Relaxed structures from a DFT study of interstitial O near the interface of amorphous SiO2 on amorphous InGaZnO4

They can include metastable forms and reference structures, such as a clean host or a free molecule. Learned potentials proposed many of the starting structures, and made any amorphous part.

A periodic cell (Ga20In20O151Si35Zn20, charge -1, net moment 1 μB), relaxed in r2SCAN:
246
Lattice="11 0 0 0 11 0 0 0 26.3236" pbc="T T T"
O 6.907 4.532 0.001
O 4.803 10.278 0.005
O 7.655 9.946 0.141
Si 9.347 10.036 0.111
O 9.793 0.513 0.429
O 6.745 1.879 0.38
O 4.657 3.751 0.536
O 1.563 7.449 0.505
Zn 8.883 2.118 0.623
O 2.148 2.478 0.646
Zn 0.49 5.734 0.592
Ga 6.321 0.14 0.698
O 2.158 10.406 0.75
In 5.444 5.781 0.97
O 9.587 5.998 0.98
O 6.696 7.443 1.163
O 10.016 8.989 1.178
Zn 3.029 3.83 1.918
Ga 0.927 8.641 1.937
In 8.686 7.513 1.957
In 1.912 0.948 2.118
O 9.077 3.22 2.173
O 1.109 4.706 2.2
O 6.127 10.757 2.456
O 4.314 5.376 2.685
Zn 4.679 9.337 2.694
O 2.705 8.4 2.82
Ga 10.719 3.598 2.876
O 6.051 2.865 3.144
O 10.955 7.411 3.108
O 0.762 10.208 3.092
O 3.242 2.37 3.217
O 0.466 1.971 3.255
O 3.573 10.846 3.298
Zn 7.905 2.536 3.519
O 8.22 8.549 3.689
Ga 5.576 4.508 3.819
Zn 3.701 6.972 3.752
In 5.104 1.173 3.921
O 7.035 5.638 3.919
Zn 0.86 5.848 3.949
Zn 7.474 10.291 3.867
Ga 2.275 9.816 4.126
O 5.167 8.205 4.224
O 8.593 0.849 4.256
O 10.311 4.556 4.468
In 10.674 0.616 4.657
In 10.009 8.139 4.84
Zn 6.856 7.429 4.87
Ga 2.625 2.108 4.962
O 2.434 6.259 4.994
O 6.192 10.879 5.233
O 1.777 0.511 5.311
O 1.871 3.696 5.325
In 8.394 4.967 5.443
O 4.751 4.603 5.454
O 7.312 3.158 5.564
O 2.722 9.036 5.702
O 4.265 1.866 5.807
O 10.646 9.833 5.755
O 8.593 6.987 5.88
Zn 5.015 9.384 5.936
Zn 10.969 3.69 6.243
O 0.239 7.006 6.198
O 10.194 1.896 6.322
Ga 3.078 4.927 6.304
In 7.943 1.25 6.378
Ga 2.002 7.522 6.499
Ga 5.638 3.548 6.742
O 6.178 7.995 6.88
In 1.98 10.499 7.221
O 9.451 4.779 7.331
O 1.504 4.355 7.353
O 3.301 6.466 7.416
O 8.188 10.444 7.385
Ga 4.422 1.08 7.615
O 6.114 1.821 7.57
O 6.597 4.958 7.62
Ga 10.058 6.595 7.591
Zn 10.038 9.786 7.617
O 4.219 10.234 7.557
O 4.059 3.828 7.89
Ga 7.51 8.786 7.875
Zn 5.28 6.641 8.028
O 2.648 1.374 8.075
O 1.619 8.592 8.148
O 9.213 8.099 8.316
Zn 10.367 1.665 8.355
O 8.462 2.222 8.411
O 0.31 10.946 8.451
Ga 2.288 3.101 8.582
Ga 7.961 4.063 8.583
O 0.35 6.118 8.915
O 0.474 3.009 9.249
Ga 6.769 1.503 9.373
In 2.271 6.992 9.401
O 4.346 7.686 9.52
O 6.821 9.147 9.563
O 4.965 0.785 9.677
In 4.731 9.679 9.678
Zn 4.863 4.203 9.804
Ga 10.738 4.601 9.774
O 6.622 3.315 9.907
O 8.904 4.897 9.967
Zn 0.919 9.709 9.999
O 3.158 3.093 10.293
O 6.198 6.001 10.516
O 3.409 5.625 10.594
O 2.826 10.178 10.742
O 7.617 0.73 10.819
In 8.333 9.69 10.861
O 10.287 10.394 10.861
In 3.161 1.181 11.032
O 1.352 8.058 11.098
Ga 7.871 5.843 11.239
Ga 4.747 6.782 11.302
O 0.492 5 11.429
O 9.71 2.545 11.524
Zn 2.331 4.314 11.556
O 8.921 7.301 11.662
Ga 10.569 0.947 11.845
In 7.679 2.68 11.797
O 1.27 1.627 12.016
O 4.732 8.531 12.067
O 5.669 2.519 12.365
In 0.102 6.937 12.352
O 7.611 4.641 12.632
Zn 10.484 3.887 12.693
In 2.675 8.954 12.717
O 7.545 9.523 12.788
O 3.586 1.131 13.12
O 4.535 5.757 13.1
O 9.919 0.089 13.427
O 2.151 6.899 13.415
O 2.437 4.2 13.494
Zn 8.476 7.936 13.513
Ga 5.739 9.232 13.527
Si 5.095 1.565 13.578
O 5.92 0.162 13.703
Zn 7.905 0.239 13.691
O 10.166 5.56 13.691
O 10.359 8.42 13.698
O 1.354 10.157 13.775
In 5.933 4.27 13.898
Si 3.089 5.662 13.916
In 1.875 2.094 14.015
O 8.182 2.115 14.06
Si 10.815 9.908 14.149
O 10.827 2.728 14.21
O 6.671 7.809 14.411
O 4.071 9.228 14.531
O 5.102 2.579 14.81
Si 9.424 2.571 15.019
Si 9.718 5.483 15.238
O 6.317 5.362 15.544
O 3.391 5.682 15.512
O 8.638 6.679 15.516
O 9.048 4.052 15.585
Si 6.989 6.78 15.645
O 10.361 10.05 15.719
O 2.108 2.08 15.995
O 0.033 5.686 16.146
Si 4.033 9.714 16.088
O 9.688 1.567 16.262
O 5.37 10.596 16.31
O 2.73 10.565 16.495
O 7.892 10.748 16.519
Si 9.494 0.017 16.673
Si 3.585 5.137 17.026
Si 2.47 1.045 17.142
O 4.409 3.772 17.081
O 6.602 7.471 17.053
O 4.158 8.492 17.13
Si 6.505 0.191 17.264
O 6.321 1.795 17.391
Si 0.58 5.515 17.638
O 2.091 4.944 17.654
Si 4.976 2.544 17.932
Si 5.216 7.537 17.888
O 3.794 1.441 18.012
O 4.43 6.138 17.991
O 1.274 0.968 18.23
O 9.942 10.761 18.199
O 0.575 7.008 18.282
O 10.588 4.556 18.497
O 6.441 10.567 18.762
Si 10.931 0.719 19.056
O 10.075 2.071 19.308
O 5.702 8.101 19.341
O 5.38 3.09 19.413
O 2.609 8.123 19.618
Si 1.164 7.392 19.72
Si 10.348 3.585 19.764
Si 5.856 9.621 19.924
O 3.138 4.005 20.423
O 4.338 9.982 20.385
O 0.306 0.04 20.467
O 0.169 8.403 20.497
O 1.359 6.036 20.565
O 0.667 3.525 20.684
Si 4.719 3.841 20.662
O 9.119 4.127 20.694
O 5.282 5.351 20.863
Si 3.336 8.824 20.893
Si 1.795 4.58 21.083
Si 0.614 9.726 21.337
O 6.737 9.766 21.265
O 2.177 9.564 21.742
O 4.059 7.646 21.758
O 4.969 2.987 22.013
Si 5.036 6.395 22.073
Si 8.826 3.949 22.275
O 6.503 6.947 22.416
O 7.546 3.005 22.506
O 1.948 4.727 22.677
O 10.819 9.824 22.715
Si 6.753 10.338 22.8
O 6.076 0.809 22.89
O 8.918 8.015 22.851
Si 6.116 2.41 22.99
O 10.16 3.396 22.991
O 8.545 5.383 23.034
O 8.331 10.579 23.133
Si 7.867 6.862 23.235
O 4.409 5.542 23.328
Si 9.443 9.452 23.426
O 6.09 9.322 23.841
Si 2.958 5.027 23.887
O 5.803 2.893 24.504
Si 10.589 3.39 24.561
O 0.765 2.297 24.735
O 3.008 3.637 24.726
O 2.408 6.294 24.746
O 7.595 6.896 24.84
O 2.883 9.031 25.047
O 9.74 9.38 25
O 3.03 0.879 25.054
O 10.938 4.874 25.166
O 9.163 3.118 25.325
Si 2.268 2.317 25.365
In 8.736 5.226 25.638
Si 2.785 7.538 25.721
In 6.21 8.424 25.659
Si 3.202 10.439 25.844
Si 5.971 3.202 26.084
O 4.336 7.255 26.219

A periodic cell (Ga20In20O151Si35Zn20, charge -1, net moment 1 μB), relaxed in r2SCAN:
246
Lattice="11 0 0 0 11 0 0 0 26.3236" pbc="T T T"
Si 9.32 10.084 0.089
O 7.632 9.993 0.16
O 9.786 0.561 0.369
O 6.75 1.907 0.401
Zn 0.504 5.776 0.537
O 1.573 7.497 0.478
Zn 8.896 2.164 0.625
O 4.669 3.765 0.555
Ga 6.286 0.175 0.714
O 2.233 2.493 0.675
O 2.15 10.435 0.764
In 5.44 5.81 0.946
O 9.608 6.038 0.953
O 6.695 7.469 1.136
O 10.003 9.053 1.162
In 8.681 7.543 1.919
Ga 0.932 8.726 1.862
Zn 3.033 3.883 1.953
O 1.132 4.735 2.126
In 1.923 1.01 2.151
O 9.044 3.297 2.164
O 6.026 10.776 2.466
O 4.349 5.399 2.695
Zn 4.621 9.368 2.717
O 2.738 8.447 2.818
Ga 10.711 3.657 2.854
O 10.996 7.502 3.048
O 0.378 1.976 3.128
O 0.757 10.246 3.083
O 6.015 2.837 3.164
O 3.497 10.934 3.331
Zn 7.883 2.467 3.423
O 3.109 2.551 3.438
Zn 3.725 6.993 3.743
O 8.175 8.501 3.691
Ga 5.614 4.51 3.808
Zn 0.918 5.95 3.798
Zn 7.382 10.227 3.802
O 7.084 5.602 3.941
In 5.009 1.223 3.997
O 8.514 0.782 4.138
Ga 2.237 9.824 4.123
O 5.173 8.221 4.284
O 10.438 4.736 4.37
In 10.6 0.584 4.512
In 9.982 8.106 4.791
O 2.457 6.189 4.946
Zn 6.865 7.355 4.926
Ga 2.528 2.233 5.173
O 6.153 10.872 5.249
O 1.639 0.629 5.38
In 8.523 4.843 5.356
O 4.805 4.589 5.466
O 10.119 2.615 5.583
O 7.254 3.145 5.625
O 2.632 9.059 5.71
O 10.552 9.827 5.703
O 4.213 1.848 5.907
O 8.623 6.907 5.891
Zn 5.016 9.295 5.992
O 0.215 6.997 6.159
In 7.709 1.119 6.263
O 1.945 3.625 6.305
Ga 3.22 5.038 6.289
O 9.868 1.435 6.472
Ga 1.909 7.561 6.533
Zn 0.057 3.993 6.567
Ga 5.684 3.554 6.777
O 6.208 7.931 6.964
In 1.93 10.533 7.227
O 9.445 4.831 7.366
O 3.047 6.427 7.462
Ga 9.959 6.69 7.527
O 8.079 10.522 7.547
O 6.109 1.835 7.632
Zn 9.969 9.902 7.557
O 4.237 10.157 7.579
Ga 4.471 0.982 7.665
O 6.588 4.947 7.73
O 4.035 3.918 7.928
Ga 7.482 8.828 7.938
O 2.708 1.279 8.206
O 1.592 8.657 8.19
O 9.207 8.186 8.322
Ga 2.403 3.062 8.439
Zn 5.643 6.617 8.397
O 0.263 0.006 8.48
Zn 10.283 1.664 8.507
O 8.469 2.275 8.576
O 0.525 3.299 8.671
Ga 7.945 4.062 8.662
O 0.352 6.191 8.798
Ga 6.813 1.481 9.424
In 2.277 6.981 9.418
O 4.338 7.638 9.525
O 6.801 9.065 9.649
O 5.006 0.735 9.704
Ga 10.754 4.711 9.668
In 4.727 9.63 9.731
Zn 4.816 4.127 9.855
O 6.582 3.312 9.972
O 8.93 4.916 9.996
Zn 0.898 9.651 9.961
O 3.082 3.053 10.248
O 6.271 6.119 10.477
O 3.467 5.571 10.609
O 2.819 10.129 10.752
O 7.638 0.698 10.89
In 8.348 9.636 10.896
O 10.304 10.329 10.886
In 3.135 1.138 10.973
O 1.364 8.017 11.104
O 0.52 4.971 11.334
Ga 7.908 5.864 11.271
Ga 4.762 6.749 11.341
O 9.76 2.507 11.433
Zn 2.349 4.282 11.549
O 8.963 7.31 11.694
Ga 10.571 0.891 11.85
In 7.722 2.681 11.809
O 1.262 1.61 11.979
O 4.737 8.509 12.069
O 5.701 2.519 12.391
In 0.122 6.915 12.357
Zn 10.558 3.833 12.617
O 7.603 4.649 12.63
In 2.675 8.949 12.719
O 7.56 9.483 12.832
O 3.591 1.112 13.065
O 4.556 5.728 13.106
O 9.919 0.065 13.439
O 2.169 6.874 13.409
O 2.44 4.177 13.482
Ga 5.743 9.203 13.534
Si 5.09 1.537 13.562
Zn 8.505 7.921 13.565
O 5.915 0.136 13.682
Zn 7.894 0.227 13.672
O 10.225 5.497 13.652
O 10.402 8.396 13.726
O 1.363 10.176 13.781
In 5.934 4.218 13.912
Si 3.1 5.635 13.912
In 1.892 2.038 13.995
O 8.203 2.108 14.022
O 10.846 2.693 14.16
Si 10.83 9.894 14.164
O 6.639 7.759 14.412
O 4.066 9.215 14.526
O 5.065 2.53 14.813
Si 9.451 2.55 14.985
Si 9.748 5.453 15.193
O 8.646 6.646 15.429
O 3.403 5.659 15.506
O 9.079 4.029 15.555
O 6.341 5.3 15.554
Si 6.993 6.729 15.629
O 10.373 10.033 15.731
O 2.095 2.025 15.979
O 0.036 5.689 16.129
Si 4.044 9.692 16.085
O 9.705 1.554 16.232
O 5.37 10.594 16.289
O 2.734 10.52 16.516
O 7.893 10.754 16.488
Si 9.495 0.011 16.664
Si 3.585 5.125 17.026
Si 2.466 1.008 17.14
O 4.389 3.749 17.08
O 6.646 7.409 17.053
O 4.209 8.462 17.111
Si 6.507 0.187 17.243
O 6.315 1.788 17.385
O 2.087 4.954 17.647
Si 0.574 5.52 17.628
Si 4.965 2.526 17.932
Si 5.254 7.504 17.88
O 3.789 1.418 18.007
O 4.447 6.117 17.984
O 1.269 0.939 18.228
O 9.921 10.765 18.197
O 0.559 7.011 18.272
O 10.583 4.558 18.483
O 6.457 10.546 18.732
Si 10.92 0.715 19.054
O 10.076 2.076 19.289
O 5.733 8.082 19.328
O 5.37 3.076 19.411
O 2.602 8.118 19.593
Si 1.156 7.395 19.709
Si 10.346 3.587 19.753
Si 5.868 9.609 19.899
O 4.344 9.97 20.335
O 3.137 4.016 20.409
O 0.281 0.044 20.471
O 0.169 8.41 20.49
O 1.349 6.038 20.554
O 0.668 3.527 20.67
Si 4.717 3.844 20.655
O 9.118 4.124 20.685
O 5.286 5.353 20.846
Si 3.337 8.825 20.86
Si 1.793 4.585 21.073
O 6.739 9.771 21.239
Si 0.615 9.73 21.333
O 4.06 7.651 21.729
O 2.187 9.579 21.709
O 4.962 3.003 22.015
Si 5.039 6.403 22.052
Si 8.828 3.962 22.27
O 6.504 6.96 22.392
O 7.54 3.031 22.513
O 1.952 4.727 22.666
O 10.842 9.815 22.725
O 8.916 8.036 22.817
Si 6.768 10.358 22.769
O 6.082 0.823 22.853
Si 6.112 2.422 22.988
O 10.161 3.402 22.986
O 8.553 5.406 23.007
O 8.351 10.607 23.075
Si 7.869 6.882 23.211
O 4.408 5.558 23.309
Si 9.441 9.468 23.403
O 6.119 9.345 23.818
Si 2.957 5.056 23.875
O 5.789 2.874 24.509
Si 10.592 3.431 24.557
O 3.011 3.683 24.741
O 2.401 6.339 24.705
O 0.77 2.35 24.784
O 7.597 6.924 24.814
O 3.008 0.909 25.048
O 2.869 9.077 25.028
O 9.688 9.398 24.985
O 10.938 4.928 25.12
O 9.169 3.165 25.326
Si 2.284 2.357 25.386
In 8.732 5.266 25.625
In 6.21 8.46 25.643
Si 2.787 7.577 25.686
Si 3.185 10.475 25.841
Si 5.972 3.219 26.083
O 4.334 7.284 26.181
O 6.899 4.559 26.284
O 4.788 10.322 26.301

A periodic cell (Ga20In20O151Si35Zn20, charge +1, net moment 1 μB), relaxed in r2SCAN:
246
Lattice="11 0 0 0 11 0 0 0 26.3236" pbc="T T T"
Si 9.343 10.098 0.08
O 4.757 10.317 0.072
O 7.649 10 0.161
O 9.815 0.566 0.4
O 6.752 1.917 0.401
Zn 8.876 2.151 0.495
Zn 0.471 5.817 0.541
O 1.572 7.498 0.511
O 4.668 3.772 0.564
Ga 6.298 0.178 0.717
O 2.17 2.525 0.713
O 2.092 10.432 0.808
In 5.437 5.828 0.925
O 9.567 6.068 0.969
O 6.655 7.518 1.146
O 10.027 9.073 1.167
Zn 3.048 3.887 1.941
In 8.647 7.612 1.88
Ga 0.941 8.764 1.873
O 9.103 3.253 2.07
In 1.917 1.027 2.179
O 1.1 4.761 2.155
O 6.096 10.836 2.49
O 4.321 5.419 2.666
Zn 4.679 9.41 2.715
Ga 10.726 3.632 2.797
O 2.724 8.481 2.825
O 10.966 7.529 3.075
O 6.019 2.869 3.151
O 0.747 10.273 3.165
O 0.475 2.045 3.318
Zn 7.868 2.475 3.256
O 3.53 10.949 3.3
O 3.18 2.544 3.421
Zn 3.683 7.002 3.697
O 8.175 8.611 3.658
Ga 5.59 4.543 3.784
O 7.035 5.698 3.807
Zn 0.833 5.95 3.809
Zn 7.424 10.357 3.904
In 5.032 1.243 4.007
Ga 2.287 9.858 4.135
O 8.569 0.935 4.235
O 5.139 8.218 4.258
O 10.353 4.596 4.402
In 10.684 0.618 4.645
Zn 6.846 7.452 4.816
In 9.957 8.226 4.771
O 2.402 6.221 4.922
Ga 2.566 2.245 5.149
O 6.076 10.844 5.238
In 8.422 5.016 5.258
O 1.779 0.588 5.42
O 4.781 4.667 5.43
O 7.227 3.331 5.54
O 2.683 9.064 5.712
O 8.577 6.998 5.841
O 10.492 9.885 5.815
O 4.262 1.926 5.942
Zn 5.037 9.3 5.989
O 1.827 3.648 6.088
O 0.187 7.055 6.096
Zn 10.908 3.763 6.203
Ga 3.129 5 6.239
In 8.104 1.627 6.296
O 10.24 1.946 6.267
Ga 1.927 7.546 6.43
Ga 5.581 3.561 6.761
O 8.076 10.527 6.77
O 6.153 7.869 6.99
O 9.444 4.752 7.213
In 2.107 10.561 7.282
O 3.117 6.481 7.402
Ga 10.005 6.558 7.458
O 6.202 1.879 7.583
O 4.256 10.154 7.6
Ga 4.595 0.972 7.695
O 6.529 4.908 7.74
Zn 10.465 9.467 7.718
O 3.92 4.019 7.788
O 7.537 10.398 7.996
Zn 5.192 6.437 8.086
O 1.459 8.643 8.096
Ga 7.427 8.422 8.161
O 2.848 1.334 8.347
Zn 10.526 1.713 8.293
O 9.229 8.081 8.27
O 8.602 2.203 8.372
O 0.377 0.005 8.461
Ga 2.543 3.132 8.616
Ga 7.944 4.024 8.609
O 0.367 6.136 8.727
O 0.688 3.275 8.841
Ga 6.97 1.346 9.341
In 2.215 7.043 9.396
O 4.359 7.588 9.495
O 5.16 0.644 9.666
Ga 10.771 4.686 9.668
In 4.835 9.557 9.823
O 8.924 4.989 9.867
O 6.87 8.769 9.879
O 6.841 3.143 9.957
Zn 0.981 9.771 10.096
O 3.35 3.131 10.377
Zn 5.174 3.897 10.569
O 6.098 5.722 10.712
O 3.183 5.753 10.728
O 2.892 10.124 10.728
O 7.731 0.58 10.84
O 10.309 10.343 10.849
In 3.163 1.139 10.926
O 1.334 8.08 11.11
In 8.403 9.544 11.078
Ga 7.879 5.761 11.279
Ga 4.665 6.707 11.333
O 9.761 2.525 11.386
O 0.443 4.988 11.354
Zn 2.28 4.295 11.568
O 8.871 7.259 11.716
Ga 10.571 0.916 11.813
O 1.281 1.615 11.885
In 7.759 2.487 11.878
O 4.75 8.488 12.046
O 5.652 2.561 12.245
In 0.161 6.914 12.382
Zn 10.415 3.891 12.623
O 7.723 4.513 12.644
In 2.692 8.93 12.762
O 3.574 1.155 13.022
O 7.604 9.463 13.009
O 4.535 5.661 13.113
O 9.908 0.08 13.392
O 2.175 6.879 13.429
O 5.908 0.168 13.545
Si 5.082 1.568 13.47
O 2.381 4.177 13.499
Ga 5.753 9.177 13.542
Zn 8.509 7.823 13.636
O 10.214 5.547 13.68
O 10.396 8.42 13.665
O 1.359 10.201 13.73
In 6.017 4.264 13.94
Si 3.085 5.61 13.932
Zn 7.874 0.16 13.967
In 1.858 2.049 13.952
O 8.185 2.072 14.067
O 10.813 2.694 14.099
Si 10.823 9.916 14.118
O 6.569 7.674 14.411
O 4.077 9.223 14.505
O 5.151 2.554 14.718
Si 9.458 2.559 14.988
Si 9.755 5.473 15.226
O 8.639 6.667 15.444
O 9.088 4.039 15.547
O 3.401 5.661 15.515
O 6.381 5.267 15.627
Si 6.977 6.723 15.671
O 10.363 10.043 15.686
O 2.109 2.025 15.928
O 0.043 5.709 16.147
Si 4.054 9.702 16.076
O 9.751 1.567 16.224
O 5.394 10.6 16.225
O 7.896 10.808 16.393
O 2.741 10.529 16.481
Si 9.514 0.025 16.644
Si 3.582 5.121 17.036
Si 2.456 1.017 17.108
O 4.391 3.745 17.055
O 6.643 7.428 17.077
O 4.222 8.482 17.106
Si 6.506 0.195 17.215
O 6.301 1.789 17.378
Si 0.581 5.528 17.65
O 2.087 4.942 17.655
Si 4.952 2.531 17.934
Si 5.245 7.515 17.901
O 3.774 1.422 17.985
O 4.442 6.123 17.983
O 1.238 0.943 18.168
O 9.895 10.771 18.179
O 0.579 7.018 18.288
O 10.572 4.569 18.48
O 6.477 10.517 18.683
Si 10.909 0.726 19.032
O 10.066 2.087 19.274
O 5.722 8.089 19.346
O 5.353 3.091 19.408
O 2.612 8.136 19.602
Si 10.335 3.597 19.75
Si 1.17 7.404 19.727
Si 5.874 9.625 19.892
O 4.351 10 20.323
O 0.285 0.053 20.44
O 3.126 4.009 20.424
O 0.177 8.418 20.502
O 1.364 6.049 20.575
O 0.656 3.537 20.665
Si 4.708 3.863 20.657
O 9.107 4.141 20.68
O 5.259 5.381 20.845
Si 3.342 8.86 20.863
Si 1.783 4.585 21.085
O 6.742 9.807 21.235
Si 0.618 9.753 21.323
O 4.059 7.691 21.747
O 2.189 9.618 21.707
O 4.976 3.034 22.019
Si 5.02 6.427 22.055
Si 8.831 3.986 22.265
O 6.49 6.975 22.403
O 7.557 3.041 22.526
O 1.936 4.712 22.685
O 10.828 9.852 22.708
O 8.908 8.053 22.83
Si 6.755 10.383 22.77
O 6.076 0.849 22.865
Si 6.121 2.447 22.987
O 10.187 3.452 22.966
O 8.545 5.422 23.027
O 8.332 10.617 23.109
Si 7.858 6.899 23.211
O 4.387 5.581 23.318
Si 9.441 9.488 23.399
O 6.077 9.382 23.822
Si 2.942 5.064 23.883
O 5.796 2.905 24.513
Si 10.591 3.464 24.537
O 2.378 6.346 24.723
O 0.751 2.372 24.803
O 2.995 3.702 24.78
O 7.579 6.946 24.822
O 9.713 9.414 24.984
O 2.993 0.926 25.129
O 10.919 4.949 25.149
O 2.851 9.092 25.073
O 9.14 3.198 25.261
Si 2.259 2.381 25.415
In 8.722 5.29 25.61
In 6.194 8.476 25.621
Si 2.773 7.579 25.699
Si 3.157 10.479 25.897
Si 5.97 3.235 26.083
O 4.327 7.29 26.18
O 6.903 4.571 26.319

A periodic cell (Ga20In20O151Si35Zn20), relaxed in r2SCAN:
246
Lattice="11 0 0 0 11 0 0 0 26.3236" pbc="T T T"
O 4.811 10.295 -0.002
Si 9.36 10.052 0.119
O 7.667 9.956 0.175
O 6.77 1.886 0.388
O 9.82 0.519 0.467
O 1.562 7.468 0.509
Zn 8.899 2.125 0.59
O 4.676 3.736 0.55
Zn 0.474 5.758 0.613
Ga 6.324 0.152 0.701
O 2.145 2.515 0.685
O 2.187 10.449 0.788
In 5.421 5.792 0.893
O 9.565 6.005 0.974
O 6.642 7.47 1.139
O 10.026 8.992 1.181
Zn 3.021 3.87 1.924
In 8.628 7.53 1.886
Ga 0.919 8.659 1.93
In 1.922 0.988 2.153
O 9.113 3.208 2.161
O 1.097 4.729 2.238
O 6.069 10.771 2.461
O 4.312 5.401 2.644
Zn 4.621 9.382 2.688
O 2.732 8.455 2.809
Ga 10.731 3.596 2.887
O 6.067 2.842 3.132
O 0.001 7.42 3.115
O 0.76 10.232 3.106
O 3.242 2.466 3.3
O 0.526 2.012 3.368
O 3.536 10.911 3.375
Zn 7.921 2.502 3.467
O 8.198 8.551 3.628
Ga 5.592 4.509 3.721
Zn 3.703 7 3.7
O 7.04 5.651 3.801
Zn 7.45 10.283 3.815
In 5.116 1.185 3.959
Zn 0.841 5.86 4.004
O 8.584 0.82 4.178
Ga 2.254 9.82 4.151
O 5.154 8.243 4.252
O 10.302 4.5 4.512
In 10.647 0.567 4.64
Zn 6.837 7.439 4.804
In 9.965 8.125 4.795
Ga 2.63 2.091 5.003
O 2.487 6.252 4.966
O 6.228 10.878 5.262
O 1.735 0.55 5.398
O 4.883 4.622 5.412
In 8.312 4.99 5.372
O 7.314 3.138 5.578
O 2.058 3.755 5.626
O 2.657 9.023 5.719
O 10.611 9.79 5.739
O 8.524 6.991 5.808
O 4.283 1.86 5.856
Zn 5.054 9.318 5.989
O 0.194 6.93 6.121
In 7.88 1.167 6.346
Zn 10.508 3.544 6.289
Ga 3.32 5.068 6.283
O 10.025 1.709 6.351
Ga 1.913 7.514 6.501
Ga 5.649 3.486 6.716
O 1.332 3.637 6.907
O 6.191 7.941 6.978
O 9.337 4.792 7.309
In 1.994 10.469 7.266
O 3.098 6.436 7.463
O 8.188 10.444 7.464
O 6.119 1.818 7.605
Ga 10.067 6.562 7.577
Zn 10.054 9.77 7.611
O 4.249 10.159 7.574
Ga 4.475 0.987 7.66
O 6.532 4.902 7.685
O 3.941 3.869 7.81
Ga 7.529 8.782 7.912
O 2.723 1.265 8.19
O 1.535 8.576 8.153
O 9.233 8.062 8.277
Zn 10.313 1.606 8.426
Zn 5.6 6.628 8.371
O 8.455 2.228 8.481
Ga 2.303 3.018 8.513
O 0.307 10.945 8.467
Ga 7.924 4.045 8.627
O 0.384 6.038 8.824
O 0.487 3.07 9.098
Ga 6.8 1.491 9.422
In 2.26 6.967 9.41
O 4.319 7.664 9.531
O 6.852 9.101 9.618
O 5.016 0.733 9.696
Zn 4.811 4.134 9.793
Ga 10.741 4.602 9.776
In 4.764 9.636 9.752
O 6.582 3.316 9.937
O 8.91 4.917 9.957
Zn 0.904 9.683 10.01
O 3.142 3.055 10.248
O 6.256 6.13 10.425
O 3.467 5.569 10.574
O 2.826 10.146 10.748
O 7.644 0.732 10.876
In 8.348 9.681 10.928
O 10.294 10.399 10.871
In 3.139 1.15 11.001
O 1.355 8.031 11.088
Ga 7.896 5.88 11.232
Ga 4.756 6.757 11.324
O 0.523 5.007 11.405
O 9.736 2.572 11.488
Zn 2.351 4.282 11.539
O 8.943 7.33 11.674
In 7.703 2.695 11.833
Ga 10.566 0.956 11.856
O 1.268 1.649 11.995
O 4.753 8.532 12.053
O 5.683 2.532 12.374
In 0.117 6.942 12.37
O 7.571 4.681 12.601
Zn 10.543 3.883 12.685
In 2.686 8.962 12.727
O 7.568 9.516 12.853
O 3.588 1.122 13.081
O 4.55 5.758 13.082
O 9.916 0.101 13.432
O 2.17 6.9 13.4
O 2.449 4.197 13.474
Ga 5.745 9.226 13.539
Si 5.089 1.559 13.563
Zn 8.492 7.922 13.56
O 5.918 0.162 13.688
O 10.185 5.552 13.677
O 10.383 8.43 13.706
Zn 7.899 0.245 13.75
O 1.357 10.188 13.756
In 5.928 4.252 13.912
Si 3.101 5.658 13.904
In 1.892 2.073 14.012
O 8.194 2.14 14.047
O 10.843 2.722 14.195
Si 10.824 9.924 14.152
O 6.63 7.77 14.396
O 4.065 9.233 14.52
O 5.068 2.563 14.803
Si 9.441 2.584 15.014
Si 9.73 5.495 15.226
O 3.412 5.673 15.494
O 8.632 6.69 15.462
O 9.068 4.065 15.576
O 6.338 5.327 15.554
Si 6.977 6.762 15.636
O 10.375 10.066 15.72
O 2.102 2.071 15.991
O 0.029 5.726 16.144
Si 4.034 9.714 16.084
O 9.695 1.58 16.253
O 5.374 10.594 16.291
O 2.731 10.563 16.493
O 7.893 10.77 16.475
Si 9.496 0.031 16.668
Si 3.585 5.136 17.019
O 6.609 7.455 17.045
Si 2.465 1.041 17.144
O 4.4 3.767 17.076
O 4.169 8.486 17.114
Si 6.508 0.196 17.245
O 6.314 1.797 17.381
O 2.086 4.955 17.631
Si 0.58 5.538 17.637
Si 4.971 2.544 17.933
Si 5.223 7.533 17.882
O 3.79 1.44 18.012
O 4.431 6.137 17.981
O 1.264 0.962 18.225
O 9.92 10.78 18.199
O 0.588 7.025 18.288
O 10.584 4.578 18.49
O 6.464 10.558 18.735
Si 10.919 0.732 19.057
O 10.071 2.092 19.299
O 5.711 8.102 19.33
O 5.383 3.101 19.408
O 2.624 8.14 19.617
Si 1.181 7.407 19.726
Si 10.345 3.605 19.758
Si 5.876 9.624 19.907
O 3.139 4.001 20.414
O 4.362 9.998 20.37
O 0.285 0.055 20.47
O 0.187 8.415 20.507
O 1.382 6.048 20.568
O 0.666 3.54 20.674
Si 4.721 3.856 20.655
O 9.123 4.151 20.699
O 5.266 5.373 20.858
Si 3.35 8.852 20.887
Si 1.801 4.585 21.076
O 6.763 9.768 21.244
Si 0.623 9.746 21.337
O 2.193 9.605 21.728
O 4.07 7.678 21.763
O 4.981 3.016 22.013
Si 5.034 6.416 22.071
Si 8.84 3.971 22.28
O 6.509 6.952 22.415
O 7.56 3.029 22.524
O 1.954 4.714 22.674
O 10.839 9.832 22.725
O 6.091 0.824 22.848
Si 6.772 10.356 22.772
O 8.925 8.033 22.857
Si 6.126 2.422 22.979
O 10.181 3.424 22.992
O 8.557 5.401 23.059
O 8.345 10.597 23.123
Si 7.87 6.883 23.236
O 4.403 5.571 23.334
Si 9.456 9.471 23.424
O 6.097 9.351 23.82
Si 2.946 5.064 23.883
O 5.798 2.869 24.505
Si 10.603 3.412 24.561
O 2.373 6.35 24.704
O 0.776 2.321 24.762
O 2.997 3.701 24.773
O 7.591 6.925 24.843
O 9.739 9.408 25.005
O 3.044 0.93 25.091
O 2.856 9.082 25.059
O 10.944 4.891 25.184
O 9.169 3.131 25.311
Si 2.275 2.364 25.394
In 8.739 5.241 25.606
In 6.194 8.456 25.63
Si 2.76 7.573 25.697
Si 3.205 10.479 25.858
Si 5.983 3.198 26.076
O 4.314 7.274 26.176
O 6.908 4.541 26.295
